Relaxed structures from a DFT study of interstitial Pt at the extrinsic stacking fault on (111) in Si (Fd-3m)

They can include metastable forms, forms that only their symmetry keeps from distorting, and reference structures, such as a clean host or a free molecule. Many lattices were held, and may come from another functional. Learned potentials proposed many of the starting structures, and made any amorphous part.

A periodic cell with the fault and a point defect at one site (1 Pt and 240 Si atoms), relaxed in r2SCAN:
241
Lattice="11.54 -6.6626 0 0 13.3252 0 0 0 31.4439" pbc="T T T"
Si 5.768 -3.328 2.344
Si 9.614 -3.33 2.341
Si 3.845 0.001 2.342
Si 7.691 0.001 2.342
Si 1.921 3.333 2.342
Si 5.768 3.333 2.341
Si 9.613 3.332 2.344
Si 0 6.663 2.345
Si 3.844 6.663 2.343
Si 7.69 6.663 2.344
Si 11.536 6.663 2.345
Si 1.921 9.995 2.341
Si 7.691 -4.44 3.124
Si 11.538 -4.44 3.124
Si 1.921 -1.109 3.124
Si 5.768 -1.108 3.126
Si 9.614 -1.109 3.124
Si 3.845 2.222 3.124
Si 7.69 2.222 3.125
Si 11.538 2.222 3.124
Si 1.922 5.553 3.127
Si 5.767 5.553 3.125
Si 9.613 5.553 3.127
Si 3.845 8.885 3.124
Si 7.691 -4.441 5.476
Si 11.538 -4.44 5.477
Si 1.922 -1.109 5.477
Si 5.767 -1.109 5.479
Si 9.614 -1.109 5.477
Si 3.845 2.222 5.477
Si 7.691 2.222 5.478
Si 11.537 2.222 5.476
Si 1.921 5.553 5.479
Si 5.767 5.553 5.478
Si 9.614 5.553 5.479
Si 3.844 8.884 5.477
Si 9.615 -5.55 6.258
Si 3.844 -2.221 6.259
Si 7.691 -2.22 6.258
Si 11.537 -2.219 6.259
Si 1.921 1.112 6.26
Si 5.768 1.112 6.261
Si 9.615 1.112 6.26
Si 3.845 4.443 6.262
Si 7.691 4.443 6.262
Si 11.539 4.443 6.258
Si 1.92 7.774 6.258
Si 5.768 7.774 6.26
Si 9.615 -5.55 8.609
Si 7.69 -2.221 8.61
Si 11.536 -2.219 8.612
Si 1.921 1.112 8.613
Si 5.768 1.111 8.614
Si 9.615 1.111 8.613
Si 3.845 4.443 8.615
Si 7.691 4.443 8.615
Si 1.92 7.774 8.61
Si 5.768 7.775 8.613
Si 0 11.105 8.609
Si 3.844 11.103 8.612
Si 11.537 -6.662 9.391
Si 5.768 -3.33 9.396
Si 9.613 -3.33 9.394
Si 3.845 -0.002 9.393
Si 7.692 -0.002 9.392
Si 11.538 0.001 9.396
Si 1.919 3.334 9.393
Si 5.768 3.332 9.398
Si 9.618 3.334 9.393
Si 3.843 6.666 9.392
Si 7.694 6.666 9.393
Si 1.921 9.993 9.394
Si 5.769 -3.329 11.749
Si 9.612 -3.33 11.745
Si 3.844 -0.006 11.743
Si 7.695 -0.005 11.742
Si 1.915 3.335 11.743
Si 9.621 3.334 11.743
Si -0.001 6.664 11.749
Si 3.842 6.67 11.742
Si 7.696 6.668 11.743
Si 11.535 6.662 11.741
Si 1.92 9.993 11.745
Si 5.77 3.333 11.75
Si 7.691 -4.439 12.537
Si 11.533 -4.444 12.527
Si 5.772 -1.109 12.536
Si 9.618 -1.111 12.536
Si 3.837 2.217 12.517
Si 7.702 2.216 12.519
Si 1.924 5.556 12.536
Si 5.769 5.565 12.519
Si 9.615 5.553 12.536
Si -0.001 8.883 12.537
Si 3.845 8.888 12.536
Si 1.916 12.213 12.527
Si 11.525 -4.446 14.896
Si 5.773 -1.111 14.91
Si 9.617 -1.114 14.909
Si 3.809 2.201 14.885
Si 7.707 2.21 14.886
Si 11.537 2.22 14.911
Si 1.922 5.558 14.91
Si 5.766 5.572 14.886
Si 9.619 5.555 14.911
Si 3.843 8.888 14.909
Si 7.689 8.884 14.912
Si 1.911 12.207 14.896
Si 5.752 3.322 15.569
Si 5.767 -3.331 15.702
Si 9.612 -3.333 15.699
Si 0.001 0.002 15.702
Si 3.833 -0.018 15.677
Si 7.698 -0.002 15.702
Si 11.538 0 15.702
Si 1.899 3.331 15.677
Si 9.616 3.336 15.698
Si 3.846 6.67 15.702
Si 7.695 6.662 15.698
Si 1.918 9.993 15.7
Si 5.861 3.387 17.854
Si 3.835 -0.026 18.021
Si 1.894 3.336 18.021
Si 5.777 -3.318 18.055
Si 9.619 -3.328 18.052
Si 0.022 0.014 18.058
Si 7.741 -0.005 18.058
Si 9.645 3.348 18.052
Si 0.014 6.665 18.055
Si 3.865 6.708 18.058
Si 7.721 6.681 18.052
Si 1.926 9.997 18.053
Si 9.639 -5.54 18.845
Si 7.706 -2.221 18.846
Si 11.531 -2.217 18.844
Si 5.78 1.027 18.755
Si 1.949 1.126 18.843
Si 9.643 1.13 18.847
Si 3.778 4.494 18.757
Si 7.727 4.463 18.823
Si 1.928 7.787 18.846
Si 5.799 7.789 18.847
Si 0.021 11.12 18.845
Si 3.844 11.097 18.844
Pt 5.124 2.958 20.036
Si 9.64 -5.54 21.222
Si 7.707 -2.221 21.22
Si 11.531 -2.217 21.221
Si 1.948 1.126 21.222
Si 9.644 1.13 21.219
Si 7.728 4.463 21.245
Si 1.929 7.787 21.22
Si 5.8 7.789 21.219
Si 0.021 11.12 21.222
Si 3.845 11.096 21.221
Si 5.781 1.027 21.314
Si 3.779 4.495 21.313
Si 5.778 -3.318 22.011
Si 9.62 -3.328 22.015
Si 0.022 0.014 22.01
Si 3.834 -0.027 22.045
Si 7.743 -0.005 22.01
Si 1.893 3.336 22.045
Si 9.646 3.348 22.016
Si 0.014 6.665 22.011
Si 3.866 6.71 22.01
Si 7.721 6.682 22.016
Si 1.926 9.997 22.015
Si 5.864 3.387 22.217
Si 5.769 -3.331 24.367
Si 9.613 -3.333 24.371
Si 0.002 0.002 24.367
Si 3.833 -0.018 24.391
Si 7.699 -0.002 24.367
Si 11.538 0 24.367
Si 1.9 3.33 24.39
Si 9.617 3.335 24.371
Si 3.847 6.67 24.367
Si 7.696 6.662 24.371
Si 1.919 9.993 24.371
Si 5.753 3.322 24.505
Si 11.527 -4.447 25.17
Si 5.773 -1.112 25.154
Si 9.618 -1.113 25.157
Si 3.81 2.2 25.181
Si 7.708 2.21 25.181
Si 11.537 2.219 25.155
Si 1.923 5.557 25.154
Si 5.767 5.572 25.181
Si 9.619 5.555 25.155
Si 3.845 8.888 25.157
Si 7.69 8.883 25.155
Si 1.911 12.207 25.17
Si 7.692 -4.44 27.511
Si 11.533 -4.445 27.521
Si 5.772 -1.11 27.509
Si 9.619 -1.111 27.512
Si 3.836 2.216 27.529
Si 7.704 2.216 27.53
Si 1.924 5.556 27.509
Si 5.77 5.566 27.53
Si 9.617 5.554 27.51
Si -0.001 8.883 27.511
Si 3.846 8.887 27.512
Si 1.916 12.212 27.521
Si 3.847 -2.218 28.295
Si 7.695 -2.22 28.295
Si 1.914 1.106 28.308
Si 5.77 1.109 28.296
Si 9.624 1.106 28.307
Si 0.002 4.442 28.295
Si 3.845 4.445 28.296
Si 7.695 4.444 28.296
Si 11.535 4.439 28.3
Si 1.924 7.776 28.295
Si 5.769 7.784 28.307
Si 9.611 7.772 28.3
Si 3.846 -2.219 30.649
Si 7.692 -2.22 30.649
Si 5.768 1.11 30.65
Si -0.001 4.443 30.649
Si 3.844 4.443 30.65
Si 7.693 4.443 30.65
Si 1.922 7.774 30.649
Si 1.918 1.109 30.658
Si 9.619 1.109 30.658
Si 11.536 4.441 30.653
Si 5.768 7.779 30.657
Si 9.612 7.773 30.653
Si 5.769 -3.326 31.437
Si 9.616 -3.33 31.432
Si 3.845 0.001 31.434
Si 7.692 0.001 31.433
Si 1.922 3.332 31.434
Si 5.769 3.332 31.431
Si 9.614 3.331 31.436
Si 0.002 6.662 31.437
Si 3.845 6.664 31.433
Si 7.69 6.663 31.436
Si 11.535 6.662 31.437
Si 1.922 9.995 31.432

A periodic cell with the fault and a point defect at one site (1 Pt and 240 Si atoms), relaxed in r2SCAN:
241
Lattice="11.54 -6.6626 0 0 13.3252 0 0 0 31.4439" pbc="T T T"
Pt 0.916 11.635 1.179
Si 5.809 -3.307 2.33
Si 9.621 -3.322 2.34
Si 7.706 0.018 2.341
Si 11.53 -0.018 2.35
Si 5.79 3.336 2.34
Si 1.963 3.356 2.33
Si 9.657 3.356 2.325
Si 3.856 6.663 2.34
Si 7.67 6.666 2.349
Si 11.472 -6.553 2.419
Si 3.871 0.016 2.364
Si 1.983 9.884 2.421
Si 7.708 -4.44 3.13
Si 5.793 -1.093 3.133
Si 9.607 -1.111 3.133
Si 3.872 2.235 3.133
Si 7.725 2.241 3.119
Si 0.033 2.301 3.142
Si 5.763 5.547 3.133
Si 1.931 5.567 3.13
Si 3.931 8.873 3.142
Si 1.988 -1.073 3.244
Si 9.589 5.575 3.151
Si 0.005 8.851 3.152
Si 7.692 -4.442 5.487
Si 5.767 -1.108 5.489
Si 9.608 -1.112 5.49
Si 0.005 2.235 5.496
Si 3.846 2.219 5.489
Si 7.696 2.224 5.479
Si 11.529 2.205 5.501
Si 5.763 5.548 5.49
Si 1.921 5.553 5.487
Si 9.596 5.553 5.501
Si 3.86 8.882 5.496
Si 1.899 12.203 5.556
Si 9.618 -5.546 6.27
Si 7.687 -2.223 6.275
Si 11.536 -2.211 6.281
Si 1.921 1.116 6.286
Si 5.773 1.114 6.269
Si 9.606 1.104 6.283
Si 3.841 4.44 6.275
Si 7.682 4.438 6.283
Si 11.51 4.426 6.286
Si 1.928 7.774 6.27
Si 5.775 7.767 6.282
Si 3.849 11.102 6.286
Si 9.62 -5.548 8.626
Si 3.854 -2.221 8.637
Si 7.693 -2.221 8.63
Si 1.926 1.118 8.637
Si 5.772 1.113 8.625
Si 9.613 1.109 8.635
Si 0.001 4.449 8.634
Si 3.846 4.443 8.63
Si 7.689 4.44 8.635
Si 11.533 4.439 8.638
Si 1.927 7.775 8.626
Si 5.776 7.771 8.634
Si 5.774 -3.334 9.418
Si 9.618 -3.329 9.413
Si 0.001 0.002 9.411
Si 3.85 0.003 9.412
Si 7.691 -0.001 9.415
Si 1.923 3.337 9.418
Si 5.767 3.331 9.415
Si 9.611 3.329 9.419
Si 0.002 6.669 9.414
Si 3.849 6.664 9.412
Si 7.699 6.663 9.414
Si 1.925 9.995 9.411
Si 5.774 -3.332 11.769
Si 9.619 -3.33 11.764
Si 0.002 0.001 11.763
Si 3.85 0.002 11.764
Si 7.693 0 11.766
Si 1.925 3.335 11.768
Si 5.77 3.331 11.766
Si 9.616 3.331 11.768
Si 0.003 6.666 11.765
Si 3.849 6.664 11.764
Si 7.698 6.663 11.765
Si 1.925 9.995 11.764
Si 1.926 -1.109 12.549
Si 9.619 -1.109 12.55
Si 5.773 5.553 12.55
Si 7.697 -4.442 12.553
Si 5.771 -1.111 12.553
Si 0.002 2.222 12.551
Si 3.847 2.222 12.553
Si 7.693 2.221 12.553
Si 1.925 5.556 12.553
Si 9.62 5.553 12.552
Si 0.002 8.886 12.552
Si 3.849 8.884 12.551
Si 7.696 -4.441 14.924
Si 1.926 -1.109 14.922
Si 5.772 -1.11 14.924
Si 9.619 -1.109 14.922
Si 0.002 2.222 14.923
Si 3.848 2.222 14.924
Si 7.695 2.222 14.925
Si 1.926 5.554 14.924
Si 5.772 5.554 14.922
Si 9.619 5.554 14.923
Si 0.002 8.885 14.923
Si 3.848 8.885 14.923
Si 5.772 -3.331 15.709
Si 9.619 -3.33 15.709
Si 0.002 0.001 15.709
Si 3.848 0.001 15.709
Si 7.695 0 15.709
Si 1.925 3.333 15.709
Si 5.771 3.333 15.709
Si 9.618 3.332 15.709
Si 0.002 6.664 15.709
Si 3.849 6.664 15.709
Si 7.696 6.664 15.709
Si 1.925 9.996 15.709
Si 5.771 -3.329 18.058
Si 9.617 -3.329 18.058
Si 0.001 0.001 18.059
Si 3.848 0.002 18.059
Si 7.695 0.001 18.058
Si 1.924 3.332 18.058
Si 5.771 3.334 18.058
Si 9.618 3.333 18.058
Si 0.001 6.664 18.058
Si 3.848 6.664 18.058
Si 7.694 6.665 18.058
Si 1.924 9.996 18.059
Si 9.617 -5.55 18.844
Si 3.847 -2.219 18.844
Si 7.694 -2.219 18.845
Si 1.924 1.112 18.844
Si 5.772 1.112 18.842
Si 9.618 1.112 18.843
Si 0.001 4.442 18.843
Si 3.847 4.443 18.845
Si 7.695 4.444 18.843
Si 1.925 7.775 18.844
Si 5.77 7.775 18.843
Si 0.001 11.106 18.845
Si 9.616 -5.55 21.216
Si 3.845 -2.219 21.215
Si 7.692 -2.219 21.217
Si 1.923 1.111 21.215
Si 5.772 1.113 21.214
Si 9.618 1.112 21.214
Si -0.001 4.441 21.214
Si 3.845 4.442 21.217
Si 7.693 4.444 21.214
Si 1.923 7.774 21.216
Si 5.767 7.775 21.214
Si -0.001 11.105 21.218
Si 5.767 -3.329 22.002
Si 9.615 -3.33 22.003
Si -0.001 0.002 22.004
Si 3.849 0.003 21.998
Si 7.695 0.003 22.001
Si 1.922 3.33 22.003
Si 5.771 3.334 22.001
Si 9.615 3.332 22.003
Si 0 6.661 21.999
Si 3.846 6.663 22.003
Si 7.691 6.666 21.999
Si 1.923 9.995 22.004
Si 3.851 0.004 24.348
Si -0.001 6.658 24.349
Si 7.687 6.667 24.349
Si 11.537 -6.662 24.356
Si 9.612 -3.33 24.355
Si 7.694 0.002 24.352
Si 1.92 3.327 24.354
Si 5.771 3.334 24.352
Si 9.612 3.331 24.355
Si 3.844 6.662 24.355
Si 1.921 9.994 24.356
Si 5.763 9.996 24.354
Si 7.686 -4.438 25.134
Si 11.534 -4.442 25.141
Si 1.929 -1.106 25.129
Si 5.772 -1.107 25.133
Si 9.616 -1.11 25.137
Si 3.849 2.224 25.133
Si 7.69 2.221 25.142
Si 11.536 2.215 25.13
Si 1.921 5.547 25.134
Si 5.769 5.554 25.137
Si 9.608 5.555 25.13
Si 3.842 8.881 25.142
Si 7.684 -4.435 27.487
Si 11.531 -4.442 27.497
Si 1.951 -1.093 27.48
Si 5.777 -1.106 27.485
Si 9.618 -1.108 27.492
Si 3.853 2.227 27.486
Si 7.686 2.218 27.498
Si 11.539 2.214 27.481
Si 1.923 5.543 27.487
Si 5.772 5.555 27.491
Si 9.609 5.557 27.481
Si 3.841 8.878 27.497
Si 0.02 11.117 28.204
Si 3.863 -2.221 28.268
Si 7.696 -2.216 28.277
Si 11.538 -2.221 28.28
Si 1.93 1.127 28.267
Si 5.763 1.108 28.288
Si 9.613 1.112 28.278
Si 3.851 4.444 28.277
Si 7.691 4.44 28.278
Si 1.915 7.76 28.273
Si 5.767 7.774 28.28
Si 9.599 7.775 28.273
Si 11.467 4.402 30.512
Si 7.694 -2.217 30.634
Si 11.526 -2.235 30.637
Si 1.914 1.14 30.617
Si 5.734 1.092 30.648
Si 9.585 1.094 30.634
Si 3.849 4.443 30.633
Si 7.662 4.425 30.633
Si 1.886 7.7 30.628
Si 5.749 7.771 30.637
Si 9.533 7.78 30.627
Si 3.866 11.085 30.617
Si 11.481 -6.559 31.35
Si 5.785 -3.334 31.417
Si 9.602 -3.334 31.426
Si 3.804 -0.023 31.441
Si 7.667 -0.006 31.427
Si 11.497 -0.023 31.437
Si 1.927 3.348 31.417
Si 5.751 3.314 31.427
Si 9.584 3.314 31.399
Si 7.65 6.64 31.436
Si 3.835 6.654 31.426
Si 1.983 9.894 31.351

A periodic cell with the fault and a point defect at one site (1 Pt and 240 Si atoms), relaxed in r2SCAN:
241
Lattice="11.54 -6.6626 0 0 13.3252 0 0 0 31.4439" pbc="T T T"
Si 1.924 3.407 2.213
Si 9.565 -3.265 2.319
Si 3.88 -0.014 2.309
Si 7.687 0.012 2.331
Si 9.62 3.321 2.327
Si 5.821 3.396 2.319
Si 11.509 6.648 2.308
Si 0.003 6.691 2.328
Si 3.846 6.69 2.328
Si 7.701 6.675 2.331
Si 1.924 10.03 2.343
Si 5.768 9.984 2.327
Si 11.414 -4.448 3.04
Si 3.973 2.214 3.042
Si 7.689 -4.435 3.12
Si 1.924 -1.064 3.135
Si 5.783 -1.13 3.111
Si 9.618 -1.066 3.131
Si 7.699 2.228 3.121
Si 9.606 5.532 3.111
Si 1.925 5.58 3.096
Si 5.771 5.596 3.131
Si 0.008 8.903 3.121
Si 3.841 8.902 3.121
Pt 1.922 2.194 4.289
Si 5.771 -1.161 5.468
Si 9.606 -1.1 5.487
Si 7.698 2.205 5.478
Si 1.924 5.501 5.465
Si 9.617 5.501 5.468
Si 5.782 5.562 5.487
Si 0.007 8.857 5.478
Si 3.841 8.856 5.478
Si 7.69 8.868 5.478
Si 1.924 12.177 5.504
Si 11.421 -4.443 5.556
Si 3.968 2.22 5.554
Si 7.701 -2.241 6.268
Si 11.511 -2.215 6.289
Si 5.819 1.039 6.279
Si 9.62 1.112 6.271
Si 3.877 4.447 6.289
Si 7.688 4.421 6.267
Si 1.924 7.731 6.256
Si 9.57 7.702 6.278
Si 5.77 7.774 6.271
Si 0.002 11.068 6.271
Si 3.847 11.067 6.271
Si 1.925 1.026 6.389
Si 7.695 -2.225 8.624
Si 11.53 -2.209 8.639
Si 5.779 1.094 8.633
Si 9.619 1.113 8.628
Si 7.693 4.437 8.625
Si 3.857 4.453 8.639
Si 1.924 7.763 8.616
Si 5.77 7.776 8.627
Si 9.608 7.757 8.632
Si 0.003 11.099 8.626
Si 3.845 11.099 8.626
Si 1.924 1.132 8.699
Si 5.771 -3.331 9.412
Si 9.614 -3.341 9.408
Si 3.853 -0.007 9.423
Si 7.703 -0.006 9.418
Si 5.774 3.322 9.408
Si 9.617 3.332 9.413
Si 1.924 3.361 9.424
Si 0 6.67 9.419
Si 3.849 6.669 9.419
Si 7.685 6.656 9.418
Si 11.535 6.656 9.422
Si 1.924 9.984 9.406
Si 9.616 -3.34 11.762
Si 3.852 -0.01 11.772
Si 7.699 -0.008 11.769
Si 1.924 3.334 11.773
Si 5.772 3.323 11.762
Si 9.616 3.328 11.765
Si 0 6.663 11.77
Si 3.847 6.663 11.769
Si 7.689 6.655 11.769
Si 11.536 6.653 11.772
Si 1.924 9.986 11.761
Si 5.771 9.99 11.765
Si 0 2.215 12.55
Si 3.848 2.215 12.55
Si 5.776 -1.117 12.557
Si 9.621 -1.119 12.553
Si 7.695 2.214 12.552
Si 5.767 5.544 12.552
Si 9.612 5.546 12.557
Si 1.924 5.554 12.558
Si 0 8.882 12.554
Si 3.848 8.882 12.554
Si 7.693 8.877 12.552
Si 1.924 12.206 12.55
Si 5.773 -1.116 14.928
Si 9.619 -1.116 14.925
Si 0.001 2.216 14.923
Si 3.848 2.216 14.923
Si 7.695 2.216 14.924
Si 5.77 5.546 14.924
Si 9.616 5.547 14.928
Si 1.924 5.55 14.928
Si 0.001 8.881 14.926
Si 3.848 8.881 14.926
Si 7.694 8.878 14.924
Si 1.924 12.209 14.923
Si 9.617 -3.337 15.71
Si 3.847 -0.005 15.709
Si 7.696 -0.005 15.711
Si 1.924 3.327 15.709
Si 5.771 3.326 15.71
Si 9.617 3.326 15.712
Si 0 6.659 15.712
Si 3.848 6.659 15.712
Si 7.692 6.658 15.711
Si 1.924 9.99 15.712
Si 5.771 9.989 15.712
Si 0.001 13.321 15.709
Si 9.618 -3.336 18.06
Si 3.848 -0.004 18.059
Si 7.696 -0.004 18.061
Si 1.925 3.327 18.058
Si 5.772 3.327 18.06
Si 9.618 3.327 18.061
Si 0.001 6.659 18.061
Si 3.849 6.659 18.061
Si 7.694 6.658 18.06
Si 1.925 9.99 18.061
Si 5.772 9.989 18.061
Si 0.002 13.321 18.059
Si 7.695 -2.225 18.846
Si 1.925 1.107 18.845
Si 5.771 1.106 18.844
Si 9.618 1.106 18.847
Si 0.002 4.437 18.845
Si 3.848 4.437 18.845
Si 7.694 4.437 18.846
Si 1.925 7.768 18.845
Si 5.771 7.769 18.847
Si 9.618 7.768 18.844
Si 0.001 11.1 18.845
Si 3.848 11.1 18.845
Si 7.695 -2.225 21.218
Si 1.925 1.107 21.217
Si 5.771 1.107 21.216
Si 9.618 1.107 21.218
Si 0.002 4.437 21.217
Si 3.848 4.437 21.217
Si 7.695 4.438 21.218
Si 1.925 7.768 21.216
Si 5.772 7.77 21.218
Si 9.619 7.769 21.216
Si 0.002 11.101 21.217
Si 3.849 11.101 21.217
Si 9.619 -3.336 22.004
Si 3.848 -0.003 22.003
Si 7.694 -0.003 22.003
Si 1.925 3.328 22.005
Si 5.772 3.327 22.004
Si 9.619 3.328 22.005
Si 0.002 6.658 22.003
Si 3.849 6.658 22.003
Si 7.696 6.659 22.003
Si 1.925 9.989 22.002
Si 5.772 9.991 22.005
Si 0.002 13.322 22.003
Si 9.618 -3.335 24.355
Si 3.848 -0.003 24.354
Si 7.694 -0.003 24.354
Si 1.925 3.328 24.357
Si 5.772 3.327 24.355
Si 9.619 3.329 24.356
Si 0.001 6.658 24.353
Si 3.849 6.658 24.354
Si 7.697 6.66 24.354
Si 1.925 9.988 24.353
Si 5.771 9.991 24.356
Si 0.003 13.322 24.354
Si 5.77 -1.112 25.137
Si 9.616 -1.113 25.134
Si 0.002 2.217 25.139
Si 3.849 2.217 25.139
Si 7.696 2.218 25.138
Si 5.774 5.549 25.134
Si 1.925 5.55 25.138
Si 9.62 5.551 25.137
Si 0.002 8.878 25.136
Si 3.849 8.878 25.136
Si 7.695 8.88 25.138
Si 1.925 12.209 25.134
Si 5.768 -1.11 27.491
Si 9.614 -1.113 27.486
Si 0.001 2.218 27.493
Si 3.849 2.218 27.493
Si 7.696 2.219 27.492
Si 1.925 5.552 27.492
Si 5.776 5.55 27.486
Si 9.622 5.552 27.491
Si 0.001 8.876 27.489
Si 3.849 8.876 27.489
Si 7.694 8.881 27.492
Si 1.925 12.205 27.485
Si 9.617 -5.552 28.278
Si 7.69 -2.221 28.271
Si 11.537 -2.219 28.267
Si 1.925 1.099 28.267
Si 5.773 1.111 28.278
Si 9.618 1.106 28.275
Si 3.853 4.443 28.267
Si 7.7 4.441 28.271
Si 1.925 7.772 28.28
Si 5.773 7.768 28.275
Si 0.002 11.096 28.27
Si 3.849 11.096 28.27
Si 9.614 -5.551 30.634
Si 7.685 -2.222 30.623
Si 11.536 -2.223 30.619
Si 1.924 1.073 30.618
Si 5.775 1.112 30.634
Si 9.618 1.101 30.629
Si 3.853 4.44 30.619
Si 7.704 4.44 30.623
Si 1.925 7.775 30.636
Si 5.771 7.764 30.629
Si 0 11.089 30.622
Si 3.849 11.089 30.622
Si 1.925 3.302 31.347
Si 9.609 -3.323 31.409
Si 3.858 -0.02 31.403
Si 7.694 -0.004 31.418
Si 5.78 3.339 31.409
Si 9.619 3.32 31.415
Si 11.531 6.642 31.403
Si 0.004 6.659 31.416
Si 3.846 6.659 31.416
Si 7.695 6.658 31.418
Si 1.925 9.996 31.427
Si 5.77 9.983 31.415
